Relaxed crystal structures

Lu2Ni (I4/mcm), relaxed in r2SCAN:
{"group": "I4/mcm", "cell": {"a": 6.596, "c": 6.003}, "sites": [["Lu", "8h", 0.1811, 0.6811, 0], ["Ni", "4a", 0, 0, 0.25]]}

Mg2Ni (I4/mcm), relaxed in r2SCAN:
{"group": "I4/mcm", "cell": {"a": 6.18, "c": 5.279}, "sites": [["Mg", "8h", 0.176, 0.676, 0], ["Ni", "4a", 0, 0, 0.25]]}

NiSn2 (I4/mcm), relaxed in r2SCAN:
{"group": "I4/mcm", "cell": {"a": 6.375, "c": 5.541}, "sites": [["Sn", "8h", 0.1674, 0.6674, 0], ["Ni", "4a", 0, 0, 0.25]]}

Ni2PtGe (I4/mcm), relaxed in PBE:
{"group": "I4/mcm", "cell": {"a": 5.256, "c": 7.513}, "sites": [["Ni", "8h", 0.208, 0.708, 0], ["Pt", "4a", 0, 0, 0.25], ["Ge", "4b", 0, 0.5, 0.25]]}

Ni2PdGe (I4/mcm), relaxed in r2SCAN:
{"group": "I4/mcm", "cell": {"a": 5.161, "c": 7.486}, "sites": [["Ni", "8h", 0.1999, 0.6999, 0], ["Pd", "4a", 0, 0, 0.25], ["Ge", "4b", 0, 0.5, 0.25]]}

Ni2RhSb (P4/mmm), relaxed in PBE:
{"group": "P4/mmm", "cell": {"a": 3.828, "c": 3.795}, "sites": [["Ni", "2e", 0, 0.5, 0.5], ["Rh", "1a", 0, 0, 0], ["Sb", "1c", 0.5, 0.5, 0]]}

Ni2PtSi (I4/mcm), relaxed in PBE:
{"group": "I4/mcm", "cell": {"a": 5.105, "c": 7.555}, "sites": [["Ni", "8h", 0.1882, 0.6882, 0], ["Pt", "4a", 0, 0, 0.25], ["Si", "4b", 0, 0.5, 0.25]]}

Ni2PdSi (I4/mcm), relaxed in PBE:
{"group": "I4/mcm", "cell": {"a": 5.092, "c": 7.536}, "sites": [["Ni", "8h", 0.1866, 0.6866, 0], ["Pd", "4a", 0, 0, 0.25], ["Si", "4b", 0, 0.5, 0.25]]}
